Relaxed structures from a DFT study of the aqueous cleavage of the Ti-O bond of Ti(OH)3-OSi(OH)3 (a cluster model of a silicate of Ti) by HF; 3 further explicit waters

They can include metastable forms and fragments. Learned potentials proposed many of the starting structures.

The reactants' complex (1 F, 13 H, 10 O, 1 Si and 1 Ti atoms, singlet), relaxed in B3LYP-D4 in a continuum of water:
26
pbc="F F F"
O -1.209 -0.968 -1.757
Si -1.777 -0.475 -0.309
O -3.391 -0.736 -0.285
O -1.628 1.147 -0.094
O -0.997 -1.25 0.895
Ti 0.554 -1.775 1.702
O 1.754 -2.063 0.42
O 0.257 -3.233 2.746
O 1.173 -0.338 2.701
F 1.426 -0.912 -1.845
O 0.755 1.808 1.091
O -0.601 2.498 -2.322
O 1.577 1.457 -1.374
H -0.222 -0.995 -1.864
H -3.732 -1.577 -0.623
H -0.838 1.455 0.416
H 1.687 -1.651 -0.498
H 0.799 -4.039 2.751
H 0.881 -0.211 3.619
H 1.542 0.417 -1.585
H 0.938 2.664 1.507
H 0.969 1.109 1.762
H -1.171 2.071 -1.642
H -0.899 2.138 -3.172
H 1.373 1.577 -0.391
H 0.78 1.881 -1.848

The products' complex (1 F, 13 H, 10 O, 1 Si and 1 Ti atoms, singlet), relaxed in B3LYP-D4 in a continuum of water:
26
pbc="F F F"
O 0.147 2.291 1.101
Si -0.588 1.069 1.885
O 0.409 0.073 2.707
O -1.505 1.844 3.005
O -1.471 0.146 0.854
Ti 1.56 0.412 -1.996
O 2.568 -0.17 -0.658
O 0.167 -0.69 -2.262
O 0.915 2.068 -1.488
F 2.536 0.555 -3.518
O 1.664 -1.825 1.202
O -2.135 0.941 -1.61
O -0.615 -2.205 -0.193
H 0.448 2.179 0.164
H 0.9 -0.631 2.218
H -1.896 1.318 3.718
H 2.304 -0.816 0.063
H -0.137 -1.351 -1.575
H 0.161 2.446 -1.973
H -1.792 0.525 -0.01
H 0.888 -2.221 0.735
H 2.191 -2.558 1.556
H -2.97 0.565 -1.929
H -1.433 0.408 -2.038
H -1.267 -2.921 -0.238
H -1.049 -1.45 0.278

An intermediate (1 F, 13 H, 10 O, 1 Si and 1 Ti atoms, singlet), relaxed in B3LYP-D4 in a continuum of water:
26
pbc="F F F"
O -1.13 -1.597 -1.017
Si -1.872 -0.225 -0.525
O -3.36 -0.634 0.023
O -2.039 0.797 -1.782
O -0.988 0.471 0.663
Ti 0.564 0.682 1.578
O 2.09 0.059 0.74
O 0.836 2.456 0.315
O 0.345 -0.776 2.695
F 0.771 1.91 2.91
O 0.442 1.822 -2.261
O -0.203 -2.973 1.089
O 1.476 -0.642 -1.916
H -0.801 -2.187 -0.281
H -3.934 0.061 0.38
H -1.216 1.262 -2.075
H 2.491 -0.75 1.101
H 1.662 2.951 0.435
H 0.947 -0.952 3.437
H 1.779 -0.432 -1.004
H 0.735 2.307 -0.666
H 0.746 2.354 -3.012
H -0.872 -3.538 1.506
H -0.021 -2.258 1.745
H 0.92 0.949 -2.306
H 0.633 -1.117 -1.77

An intermediate (1 F, 13 H, 10 O, 1 Si and 1 Ti atoms, singlet), relaxed in B3LYP-D4 in a continuum of water:
26
pbc="F F F"
O -0.048 -1.343 -2.628
Si -1.195 -0.948 -1.547
O -1.909 -2.219 -0.824
O -2.258 -0.075 -2.425
O -0.518 -0.055 -0.316
Ti -0.351 -0.403 1.779
O 1.628 -0.728 1.108
O -1.409 1.116 2.118
O -1.288 -1.775 1.746
F 0.499 -0.422 3.434
O -0.145 3.388 1.325
O 2.263 -1.848 -1.257
O 0.739 2.092 -0.861
H 0.83 -1.586 -2.244
H -1.792 -2.242 0.161
H -3.124 0.126 -2.039
H 2.272 -1.037 1.764
H -2.36 1.116 1.931
H -0.02 0.809 -0.587
H 2.482 -2.79 -1.161
H 0.407 2.543 -1.652
H -0.632 2.603 1.688
H 1.863 -1.145 0.235
H 3.057 -1.44 -1.639
H 0.473 2.667 -0.091
H 0.534 3.594 1.985
